Relaxed structures from a DFT study of these cases:
- a Ge dangling bond (backed by three Ge) with added H near the interface of GeO2 on Ge(001) (model 2)
- a Ge dangling bond (backed by three Ge) near the interface of GeO2 on Ge(001) (model 2)

They can include metastable forms and reference structures, such as a clean host or a free molecule. Learned potentials proposed many of the starting structures, and made any amorphous part.

A periodic cell (Ge124H5O64, charge -1), relaxed in r2SCAN:
193
Lattice="11.3532 0 0 0 11.3532 0 -0.3471 0.6245 28.2975" pbc="T T T"
O 11.107 2.525 0.051
Ge 4.57 4.324 0.088
O 6.171 8.171 0.079
Ge 7.63 1.674 0.173
O 0.657 8.389 0.162
O 3.957 9.771 0.297
O 9.864 10.172 0.859
O 9.539 4.52 1.004
Ge 5.194 8.967 1.317
Ge 2.906 5.695 1.418
Ge 5.853 2.832 1.541
Ge 11.066 9.018 1.537
Ge 8.397 5.728 1.646
Ge 8.703 11.341 1.61
Ge 2.233 0.751 1.75
Ge 0.372 2.445 1.728
Ge 1.363 4.413 2.834
Ge 4.122 7.285 2.832
Ge 6.907 10.141 2.79
Ge 4.184 1.638 2.943
Ge 9.809 7.318 2.856
Ge 1.284 10.221 3.007
Ge 9.917 1.504 3.099
Ge 6.966 4.387 3.069
Ge 11.272 5.87 4.245
Ge 5.582 0.175 4.321
Ge 2.701 8.669 4.298
Ge 8.33 8.702 4.268
Ge 8.463 2.996 4.405
Ge 2.8 3.11 4.355
Ge 5.547 5.918 4.352
Ge 11.235 0.119 4.562
Ge 4.166 10.079 5.714
Ge 1.373 1.636 5.766
Ge 6.989 1.593 5.774
Ge 4.153 4.505 5.806
Ge 9.893 4.456 5.752
Ge 1.246 7.308 5.762
Ge 7.009 7.289 5.769
Ge 9.776 10.006 5.836
Ge 2.827 0.234 7.109
Ge -0.059 3.033 7.197
Ge 5.61 3.075 7.177
Ge 2.69 5.888 7.176
Ge 8.468 5.883 7.169
Ge 5.572 8.693 7.187
Ge 8.383 11.5 7.181
Ge 0.014 8.824 7.3
Ge 4.196 1.646 8.573
Ge 9.802 1.603 8.572
Ge 1.321 4.454 8.644
Ge 7.033 4.48 8.592
Ge 4.161 7.245 8.598
Ge 9.89 7.302 8.574
Ge 6.981 10.117 8.631
Ge 1.642 10.468 8.917
H 2.563 11.383 9.92
Ge 2.745 3.015 10.038
Ge 8.412 3.031 9.991
Ge 5.581 5.84 10.035
Ge 11.223 5.847 10.04
Ge 2.778 8.637 10.03
Ge 8.4 8.643 9.999
Ge 5.564 11.562 10.013
Ge 11.171 0.238 10.075
Ge 6.98 1.643 11.421
Ge 1.334 7.256 11.421
Ge 4.161 10.112 11.41
Ge 9.797 10.069 11.42
Ge 1.307 1.62 11.49
Ge 4.16 4.425 11.486
Ge 9.819 4.404 11.46
Ge 6.977 7.275 11.477
Ge -0.085 8.663 12.827
Ge 8.36 11.509 12.766
Ge 5.591 3.027 12.94
Ge -0.094 3.052 12.921
Ge 8.39 5.815 12.869
Ge 2.757 5.896 12.875
Ge 5.545 8.732 12.861
Ge 2.781 11.523 12.851
Ge 9.767 1.524 14.181
Ge 9.893 7.192 14.242
Ge 1.376 10.058 14.224
Ge 6.951 10.175 14.24
Ge 4.202 1.531 14.343
Ge 1.327 4.537 14.306
Ge 4.13 7.341 14.34
Ge 6.982 4.473 14.411
Ge 8.278 8.551 15.435
Ge -0.074 11.489 15.505
Ge 8.385 2.908 15.638
Ge 2.78 3.075 15.574
Ge -0.116 5.867 15.837
Ge 5.834 6.283 15.776
Ge 2.684 8.69 15.812
Ge 5.611 11.456 15.854
O 7.091 7.459 16.167
H 3.623 3.906 16.55
Ge 1.178 1.757 16.782
O 8.896 9.247 16.928
Ge 10.096 3.991 16.963
Ge 7.046 1.609 17.186
Ge 1.071 7.478 17.312
Ge 4.038 10.116 17.28
Ge 10.4 10.079 17.275
O 0.035 2.909 17.539
O 5.224 6.188 17.46
O 0.099 8.822 17.957
O 5.927 2.738 18.057
Ge 2.584 0.548 18.361
O 9.205 4.235 18.481
O 4.555 8.918 18.527
O 9.986 11.24 18.531
O 1.693 6.617 18.751
Ge 5.29 7.347 18.786
Ge 8.351 0.457 18.908
O 7.312 10.371 18.955
O 3.33 2.015 19.093
Ge 4.985 2.383 19.487
O 1.607 11.015 19.53
O 6.799 7.718 19.617
O 4.403 6.394 19.982
Ge 9.88 4.21 20.084
O 5.595 0.882 20.158
H 8.487 1.152 20.26
O 10.795 5.698 20.275
Ge 1.189 5.892 20.267
Ge 7.284 9.26 20.282
O 10.881 2.817 20.449
O 1.903 4.287 20.539
O 5.157 3.619 20.69
O 8.859 9.071 20.993
O 8.486 3.962 21.093
Ge 5.042 5.285 21.169
Ge 1.104 11.269 21.174
Ge 0.979 3.049 21.402
O 10.749 11.066 21.397
O 1.722 1.497 21.632
O 1.589 6.887 21.648
O 6.344 9.98 21.6
O 6.557 5.837 21.832
Ge 5.711 11.594 21.773
O 1.821 9.956 22.052
Ge 9.737 9.933 22.246
Ge 7.894 4.898 22.43
O 4.008 8.295 22.351
O 3.899 5.383 22.486
O 4.206 11.32 22.604
O 6.515 1.479 22.681
Ge 3.004 6.864 22.673
O 9.237 5.892 22.921
Ge 3.346 9.837 22.856
O 0.522 3.641 22.981
O 10.402 8.593 23.14
O 8.76 10.946 23.291
O 7.415 3.915 23.779
Ge 9.361 7.367 23.837
O 7.712 7.963 23.99
Ge 6.706 2.377 24.161
O 0.59 11.072 24.207
O 2.629 6.961 24.381
H 1.294 10.422 24.371
Ge 0.903 3.286 24.646
O 2.996 9.749 24.588
O 2.543 2.688 24.755
Ge 8.449 11.226 24.989
O 5.308 2.782 25.108
O 7.846 1.509 25.156
O 10.246 7.092 25.298
O 5.115 8.114 25.339
O -0.158 2.129 25.419
O 0.704 4.821 25.416
Ge 3.364 8.207 25.38
Ge 6.821 8.492 25.409
O 7.126 10.216 25.56
Ge 0.095 11.771 25.724
Ge 3.798 2.732 25.963
O 9.835 11.129 26.057
Ge 10.769 5.698 26.189
O 9.362 4.704 26.513
O 7.535 7.563 26.702
O 2.533 8.143 26.893
O 3.83 1.292 26.965
O 3.505 4.136 26.971
O 1.257 11.352 26.963
H 6.613 1.826 27.194
O 5.35 6.087 27.63
O 0.149 6.365 27.615
Ge 2.656 11.782 27.977
Ge 9.156 3.873 28.054
Ge 1.313 7.607 28.077
Ge 6.602 7.225 28.154

A periodic cell (Ge124H5O64, charge -1), relaxed in r2SCAN:
193
Lattice="11.3532 0 0 0 11.3532 0 -0.3471 0.6245 28.2975" pbc="T T T"
O 11.109 2.53 0.067
Ge 4.567 4.327 0.089
O 6.18 8.18 0.075
Ge 7.638 1.678 0.189
O 0.665 8.4 0.165
O 3.966 9.784 0.309
O 9.867 10.18 0.851
O 9.542 4.532 1.005
Ge 5.201 8.966 1.319
Ge 2.9 5.688 1.414
Ge 5.851 2.838 1.54
Ge 11.071 9.033 1.535
Ge 8.722 11.349 1.625
Ge 0.372 2.454 1.745
Ge 8.394 5.731 1.651
Ge 2.241 0.768 1.758
Ge 4.126 7.27 2.818
Ge 9.811 7.33 2.846
Ge 6.915 10.152 2.785
Ge 1.373 4.413 2.853
Ge 4.177 1.676 2.958
Ge 1.271 10.245 3.01
Ge 9.936 1.5 3.132
Ge 6.965 4.385 3.072
Ge 11.254 5.864 4.236
Ge 2.706 8.683 4.249
Ge 5.58 0.189 4.296
Ge 8.312 8.685 4.264
Ge 8.454 2.991 4.413
Ge 2.748 3.074 4.407
Ge 5.549 5.917 4.355
Ge -0.043 0.181 4.616
Ge 4.193 10.054 5.649
Ge 1.291 7.281 5.72
Ge 6.975 1.588 5.786
Ge 9.896 4.441 5.756
Ge 4.132 4.508 5.791
Ge 7.003 7.28 5.789
Ge 9.745 10.075 5.765
Ge 1.532 1.525 5.962
Ge 8.442 5.842 7.149
Ge 8.388 0.164 7.207
Ge -0.028 3.009 7.153
Ge 5.571 3.072 7.17
Ge 2.704 5.894 7.201
Ge 5.561 8.709 7.184
Ge 11.172 8.654 7.158
Ge 3.05 11.239 7.455
H 4.036 10.238 8.378
Ge 9.836 1.626 8.573
Ge 4.185 1.688 8.643
Ge 1.289 4.461 8.629
Ge 7.006 4.462 8.591
Ge 9.815 7.237 8.625
Ge 4.138 7.299 8.612
Ge 1.218 10.087 8.589
Ge 6.966 10.131 8.629
Ge 5.58 0.239 10.033
Ge 8.415 3.033 9.992
Ge 2.728 3.065 10.049
Ge 5.563 5.856 10.024
Ge 2.688 8.715 9.985
Ge 8.386 8.674 10.01
Ge 11.225 11.553 10.018
Ge -0.115 5.854 10.064
Ge 6.997 1.656 11.444
Ge 1.343 7.285 11.433
Ge 4.122 10.145 11.37
Ge 9.822 10.082 11.415
Ge 1.32 1.609 11.463
Ge 4.166 4.445 11.499
Ge 9.807 4.417 11.456
Ge 6.96 7.282 11.469
Ge -0.09 8.666 12.839
Ge 5.481 8.729 12.82
Ge 8.375 11.513 12.764
Ge -0.112 3.025 12.892
Ge 5.602 3.044 12.947
Ge 8.383 5.833 12.877
Ge 2.753 5.906 12.88
Ge 2.787 11.541 12.854
Ge 9.773 1.513 14.192
Ge 1.38 10.068 14.218
Ge 6.912 10.168 14.178
Ge 4.212 1.547 14.344
Ge 1.324 4.514 14.275
Ge 9.888 7.202 14.255
Ge 6.987 4.487 14.424
Ge 4.119 7.345 14.354
Ge 8.251 8.575 15.402
Ge -0.04 11.511 15.512
Ge 8.39 2.906 15.639
Ge 2.79 3.091 15.573
Ge -0.111 5.848 15.816
Ge 5.844 6.301 15.786
Ge 2.675 8.704 15.821
Ge 5.619 11.452 15.838
O 7.099 7.48 16.185
H 3.627 3.944 16.535
Ge 1.2 1.776 16.795
O 8.825 9.421 16.835
Ge 10.101 3.987 16.962
Ge 7.053 1.595 17.183
Ge 1.051 7.471 17.297
Ge 4.045 10.122 17.279
Ge 10.387 10.104 17.252
O 5.23 6.198 17.466
O 0.045 2.916 17.552
O -0.008 8.763 17.912
O 5.923 2.724 18.043
Ge 2.596 0.556 18.369
O 9.203 4.244 18.472
O 4.561 8.927 18.529
O 9.993 11.244 18.533
O 1.674 6.633 18.749
Ge 5.29 7.355 18.795
Ge 8.355 0.453 18.913
O 7.323 10.365 18.978
O 3.34 2.013 19.119
Ge 4.999 2.385 19.489
O 1.6 11.012 19.516
O 6.796 7.719 19.634
O 4.397 6.401 19.983
Ge 9.862 4.225 20.082
O 5.622 0.891 20.163
H 8.493 1.161 20.258
O 10.778 5.712 20.27
Ge 1.172 5.9 20.263
Ge 7.285 9.258 20.306
O 10.853 2.829 20.464
O 1.88 4.292 20.526
O 5.174 3.632 20.681
O 8.855 9.058 21.021
O 8.454 3.992 21.074
Ge 5.033 5.292 21.174
Ge 1.094 11.269 21.161
Ge 0.962 3.056 21.4
O 10.74 11.063 21.39
O 1.704 1.501 21.614
O 1.573 6.892 21.646
O 6.342 9.983 21.619
Ge 5.711 11.599 21.778
O 6.534 5.849 21.864
O 1.81 9.959 22.043
O 3.996 8.296 22.338
Ge 9.74 9.935 22.259
Ge 7.885 4.911 22.433
O 3.874 5.379 22.476
O 4.188 11.326 22.577
O 6.505 1.481 22.698
Ge 2.99 6.868 22.668
Ge 3.338 9.84 22.843
O 9.232 5.903 22.913
O 0.527 3.646 22.984
O 10.409 8.6 23.156
O 8.767 10.957 23.3
O 7.433 3.913 23.78
Ge 9.363 7.371 23.839
O 7.715 7.973 23.991
Ge 6.711 2.383 24.173
O 0.593 11.076 24.213
O 2.626 6.969 24.378
H 1.302 10.429 24.375
Ge 0.91 3.29 24.65
O 2.996 9.756 24.577
O 2.551 2.692 24.754
Ge 8.454 11.231 24.999
O 5.316 2.803 25.117
O 7.849 1.513 25.167
O 10.242 7.087 25.3
O 5.115 8.126 25.329
O -0.15 2.133 25.424
O 0.709 4.826 25.419
Ge 3.364 8.216 25.375
Ge 6.822 8.496 25.41
O 7.132 10.219 25.567
Ge 0.103 11.776 25.731
Ge 3.802 2.738 25.967
O 9.842 11.135 26.065
Ge 10.772 5.698 26.193
O 9.369 4.7 26.518
O 7.531 7.558 26.699
O 2.534 8.159 26.888
O 3.838 1.294 26.963
O 3.5 4.139 26.973
O 1.267 11.359 26.968
H 6.634 1.816 27.208
O 5.337 6.101 27.629
O 0.151 6.377 27.613
Ge 2.664 11.795 27.985
Ge 9.16 3.877 28.064
Ge 1.318 7.616 28.075
Ge 6.6 7.227 28.154

A periodic cell (Ge124H5O64, charge -1), relaxed in r2SCAN:
193
Lattice="11.3532 0 0 0 11.3532 0 -0.3471 0.6245 28.2975" pbc="T T T"
O 11.113 2.521 0.058
Ge 4.574 4.329 0.086
O 6.186 8.175 0.085
O 0.655 8.386 0.149
Ge 7.634 1.667 0.179
O 3.973 9.778 0.31
O 9.857 10.166 0.843
O 9.545 4.519 0.999
Ge 5.204 8.96 1.327
Ge 2.913 5.696 1.423
Ge 5.861 2.843 1.536
Ge 11.058 9.014 1.521
Ge 8.706 11.33 1.616
Ge 2.242 0.76 1.748
Ge 0.372 2.447 1.737
Ge 8.399 5.716 1.653
Ge 1.371 4.413 2.842
Ge 4.147 7.264 2.841
Ge 6.922 10.123 2.803
Ge 4.191 1.659 2.937
Ge 9.803 7.324 2.852
Ge 1.276 10.225 2.983
Ge 9.917 1.497 3.106
Ge 6.96 4.389 3.08
Ge 11.255 5.861 4.235
Ge 5.586 0.185 4.297
Ge 8.272 8.621 4.295
Ge 2.707 8.683 4.254
Ge 8.454 2.99 4.408
Ge 2.798 3.107 4.372
Ge 5.608 5.962 4.393
Ge 11.266 0.134 4.563
Ge 1.291 7.279 5.72
Ge 4.111 10.142 5.656
Ge 6.979 1.587 5.785
Ge 1.371 1.655 5.814
Ge 4.168 4.518 5.787
Ge 9.872 4.462 5.754
Ge 9.732 10.039 5.76
Ge 6.859 7.432 5.932
Ge 8.397 5.893 7.1
Ge 2.764 0.188 7.177
Ge 8.41 0.164 7.192
Ge -0.076 3.056 7.189
Ge 5.574 3.055 7.182
Ge 2.705 5.874 7.188
Ge 11.194 8.661 7.169
Ge 5.237 9.036 7.507
H 4.242 10.02 8.403
Ge 4.172 1.611 8.605
Ge 9.848 1.602 8.587
Ge 1.318 4.449 8.643
Ge 7.036 4.455 8.573
Ge 9.827 7.212 8.605
Ge 1.298 10.111 8.551
Ge 4.11 7.218 8.666
Ge 7.051 10.161 8.683
Ge 5.599 0.238 10.046
Ge 2.753 3.023 10.043
Ge 8.425 3.028 9.991
Ge 5.591 5.817 10.032
Ge 8.428 8.647 10.019
Ge 2.692 8.701 9.996
Ge -0.088 11.53 10.013
Ge -0.106 5.846 10.061
Ge 1.315 7.302 11.441
Ge 4.132 10.136 11.372
Ge 9.839 10.08 11.418
Ge 1.327 1.602 11.47
Ge 6.985 1.685 11.452
Ge 4.17 4.43 11.499
Ge 9.816 4.412 11.455
Ge 6.967 7.277 11.467
Ge 8.373 11.519 12.746
Ge 5.49 8.723 12.822
Ge -0.106 3.022 12.894
Ge 8.389 5.829 12.877
Ge 2.749 5.91 12.861
Ge -0.101 8.669 12.866
Ge 2.796 11.533 12.857
Ge 5.601 3.056 12.971
Ge 9.774 1.508 14.186
Ge 1.39 10.063 14.226
Ge 6.925 10.166 14.172
Ge 1.332 4.514 14.27
Ge 9.884 7.193 14.272
Ge 4.122 7.334 14.348
Ge 4.219 1.54 14.352
Ge 6.998 4.492 14.437
Ge 8.252 8.575 15.41
Ge -0.036 11.509 15.51
Ge 8.399 2.901 15.642
Ge 2.795 3.089 15.572
Ge -0.101 5.841 15.82
Ge 5.847 6.302 15.791
Ge 2.685 8.695 15.822
Ge 5.632 11.444 15.837
O 7.074 7.509 16.196
H 3.632 3.944 16.533
Ge 1.206 1.773 16.793
O 8.83 9.423 16.839
Ge 10.11 3.981 16.966
Ge 7.064 1.586 17.184
Ge 1.061 7.465 17.3
Ge 4.058 10.113 17.278
Ge 10.396 10.101 17.253
O 5.232 6.191 17.47
O 0.054 2.911 17.556
O -0.001 8.757 17.91
O 5.934 2.712 18.046
Ge 2.606 0.547 18.362
O 9.215 4.241 18.477
O 4.568 8.922 18.533
O 10.005 11.239 18.536
O 1.685 6.63 18.753
Ge 5.299 7.35 18.798
Ge 8.367 0.448 18.916
O 7.332 10.362 18.982
O 3.348 2.006 19.111
Ge 5.006 2.374 19.489
O 1.61 11.002 19.51
O 6.806 7.715 19.633
O 4.408 6.395 19.988
Ge 9.88 4.215 20.085
O 5.619 0.878 20.167
H 8.502 1.16 20.258
O 10.796 5.701 20.277
Ge 1.189 5.892 20.267
Ge 7.296 9.252 20.309
O 10.874 2.817 20.455
O 1.9 4.283 20.525
O 5.184 3.623 20.679
O 8.867 9.051 21.022
O 8.479 3.976 21.085
Ge 5.049 5.283 21.172
Ge 1.109 11.258 21.157
Ge 0.982 3.044 21.394
O 10.756 11.052 21.389
O 1.724 1.489 21.608
O 6.353 9.976 21.621
O 1.593 6.88 21.652
Ge 5.72 11.591 21.784
O 6.555 5.84 21.852
O 1.83 9.948 22.037
O 4.012 8.286 22.346
Ge 9.753 9.928 22.26
Ge 7.901 4.903 22.435
O 3.896 5.369 22.481
O 4.207 11.315 22.6
O 6.515 1.479 22.695
Ge 3.009 6.856 22.674
O 9.245 5.897 22.919
Ge 3.35 9.829 22.85
O 0.539 3.631 22.977
O 10.42 8.594 23.16
O 8.778 10.951 23.297
O 7.437 3.912 23.782
Ge 9.373 7.365 23.846
O 7.725 7.966 23.996
Ge 6.721 2.379 24.172
O 0.602 11.068 24.207
O 2.645 6.951 24.384
H 1.305 10.415 24.37
Ge 0.921 3.282 24.644
O 2.994 9.74 24.581
O 2.563 2.689 24.75
Ge 8.465 11.226 24.997
O 5.328 2.796 25.121
O 7.862 1.509 25.163
O 10.251 7.083 25.308
O 5.124 8.127 25.333
O -0.137 2.125 25.421
O 0.713 4.82 25.406
Ge 3.373 8.204 25.381
Ge 6.832 8.493 25.415
O 7.143 10.216 25.566
Ge 0.114 11.767 25.726
Ge 3.811 2.735 25.966
O 9.853 11.128 26.062
Ge 10.781 5.687 26.192
O 9.375 4.69 26.512
O 7.54 7.559 26.706
O 2.543 8.144 26.894
O 3.845 1.29 26.961
O 3.506 4.136 26.973
O 1.278 11.348 26.963
H 6.627 1.813 27.197
O 5.342 6.103 27.625
O 0.168 6.352 27.615
Ge 2.673 11.785 27.98
Ge 9.161 3.865 28.055
Ge 1.32 7.605 28.077
Ge 6.607 7.223 28.16

A periodic cell (Ge124H5O64, charge -1), relaxed in r2SCAN:
193
Lattice="11.3532 0 0 0 11.3532 0 -0.3471 0.6245 28.2975" pbc="T T T"
O 11.119 2.528 0.052
Ge 4.575 4.333 0.093
O 6.198 8.186 0.091
O 0.656 8.392 0.149
Ge 7.638 1.673 0.167
O 3.982 9.792 0.304
O 9.868 10.175 0.861
O 9.55 4.523 0.996
Ge 5.208 8.974 1.323
Ge 2.908 5.707 1.421
Ge 5.861 2.83 1.533
Ge 11.077 9.024 1.528
Ge 8.406 5.724 1.644
Ge 8.708 11.345 1.611
Ge 2.251 0.771 1.748
Ge 0.377 2.454 1.731
Ge 1.372 4.419 2.841
Ge 4.129 7.294 2.832
Ge 9.819 7.324 2.845
Ge 6.912 10.154 2.804
Ge 4.196 1.655 2.955
Ge 1.303 10.231 2.988
Ge 9.915 1.513 3.095
Ge 6.976 4.376 3.06
Ge 11.265 5.868 4.242
Ge 5.58 0.183 4.339
Ge 5.554 5.907 4.327
Ge 2.733 8.71 4.297
Ge 8.323 8.682 4.264
Ge 8.46 2.994 4.417
Ge 2.796 3.112 4.373
Ge 11.261 0.137 4.534
Ge 1.303 7.287 5.724
Ge 1.371 1.632 5.786
Ge 6.99 1.593 5.798
Ge 4.155 4.525 5.801
Ge 9.895 4.455 5.758
Ge 6.996 7.264 5.757
Ge 4.174 10.105 5.76
Ge 9.759 10.06 5.778
Ge 2.767 0.205 7.18
Ge 8.429 0.176 7.205
Ge -0.051 3.044 7.199
Ge 5.592 3.089 7.178
Ge 2.722 5.91 7.209
Ge 8.444 5.857 7.159
Ge 5.601 8.69 7.183
Ge 11.218 8.671 7.179
Ge 9.846 1.625 8.61
Ge 4.121 1.711 8.568
Ge 1.326 4.468 8.647
Ge 7.036 4.457 8.614
Ge 9.854 7.234 8.627
Ge 4.164 7.303 8.629
Ge 1.31 10.13 8.568
Ge 7.081 10.059 8.595
H 4.347 10.321 8.662
Ge 5.266 11.242 9.685
Ge 8.369 2.975 10.041
Ge 5.581 5.853 10.036
Ge 2.692 8.699 10.01
Ge 8.45 8.651 10.04
Ge -0.086 11.542 10.024
Ge 2.752 3.073 10.069
Ge -0.124 5.821 10.068
Ge 6.808 1.515 11.288
Ge 1.317 7.274 11.422
Ge 9.844 10.098 11.438
Ge 1.336 1.613 11.475
Ge 4.192 4.447 11.524
Ge 9.787 4.386 11.453
Ge 6.977 7.282 11.48
Ge 4.09 10.09 11.46
Ge 8.332 11.554 12.692
Ge -0.113 3.023 12.896
Ge 5.653 3.017 12.913
Ge 8.389 5.822 12.883
Ge 2.756 5.916 12.871
Ge -0.085 8.668 12.852
Ge 5.512 8.719 12.865
Ge 2.795 11.558 12.893
Ge 9.752 1.5 14.162
Ge 1.385 10.069 14.234
Ge 6.955 10.187 14.18
Ge 4.238 1.576 14.349
Ge 1.327 4.519 14.269
Ge 9.888 7.198 14.262
Ge 6.982 4.479 14.422
Ge 4.125 7.33 14.368
Ge 8.26 8.579 15.416
Ge -0.061 11.505 15.505
Ge 8.399 2.906 15.627
Ge 2.792 3.099 15.572
Ge -0.102 5.85 15.817
Ge 5.851 6.291 15.8
Ge 2.691 8.705 15.825
Ge 5.634 11.458 15.831
O 7.07 7.514 16.183
H 3.605 3.961 16.546
Ge 1.196 1.771 16.777
O 8.847 9.376 16.872
Ge 10.109 3.983 16.953
Ge 7.067 1.599 17.177
Ge 1.067 7.473 17.298
Ge 4.065 10.126 17.275
Ge 10.398 10.098 17.262
O 0.05 2.912 17.549
O 5.244 6.195 17.485
O 0.029 8.776 17.923
O 5.94 2.726 18.046
Ge 2.604 0.558 18.352
O 9.216 4.25 18.466
O 4.574 8.935 18.533
O 10.002 11.238 18.544
O 1.692 6.634 18.75
Ge 5.3 7.361 18.802
Ge 8.365 0.459 18.91
O 7.325 10.376 18.981
O 3.345 2.018 19.101
Ge 5.003 2.387 19.482
O 1.615 11.016 19.51
O 6.804 7.725 19.646
O 4.404 6.413 19.996
Ge 9.878 4.226 20.073
O 5.615 0.892 20.166
H 8.498 1.171 20.253
O 10.795 5.712 20.271
Ge 1.188 5.903 20.261
Ge 7.294 9.267 20.308
O 10.869 2.83 20.455
O 1.899 4.295 20.527
O 5.175 3.633 20.677
O 8.865 9.067 21.022
O 8.472 3.994 21.069
Ge 5.043 5.292 21.172
Ge 1.11 11.273 21.154
Ge 0.978 3.057 21.392
O 10.757 11.07 21.393
O 1.721 1.503 21.612
O 1.587 6.892 21.648
O 6.354 9.991 21.625
Ge 5.716 11.604 21.781
O 6.545 5.845 21.864
O 1.824 9.963 22.041
O 4.009 8.298 22.35
Ge 9.754 9.942 22.257
Ge 7.9 4.911 22.427
O 3.89 5.38 22.483
O 4.203 11.329 22.598
O 6.512 1.489 22.698
Ge 3.004 6.867 22.669
Ge 3.347 9.843 22.847
O 9.245 5.907 22.91
O 0.537 3.644 22.977
O 10.419 8.607 23.158
O 8.782 10.963 23.302
O 7.458 3.915 23.78
Ge 9.373 7.375 23.834
O 7.723 7.972 23.991
Ge 6.724 2.391 24.17
O 0.603 11.073 24.216
O 2.639 6.964 24.381
H 1.312 10.427 24.38
Ge 0.923 3.291 24.64
O 2.999 9.754 24.581
O 2.567 2.7 24.75
Ge 8.466 11.236 24.999
O 5.335 2.823 25.123
O 7.856 1.516 25.169
O 10.25 7.09 25.299
O 5.124 8.132 25.342
O -0.134 2.136 25.421
O 0.72 4.827 25.41
Ge 3.372 8.214 25.375
Ge 6.833 8.5 25.408
O 7.147 10.221 25.569
Ge 0.114 11.779 25.73
Ge 3.816 2.75 25.962
O 9.852 11.145 26.069
Ge 10.782 5.697 26.183
O 9.377 4.7 26.507
O 7.541 7.564 26.701
O 2.545 8.154 26.892
O 3.852 1.303 26.957
O 3.508 4.146 26.977
O 1.276 11.366 26.973
H 6.627 1.816 27.189
O 5.348 6.106 27.638
O 0.163 6.365 27.609
Ge 9.167 3.872 28.048
Ge 2.68 11.801 27.977
Ge 1.32 7.612 28.068
Ge 6.613 7.232 28.156
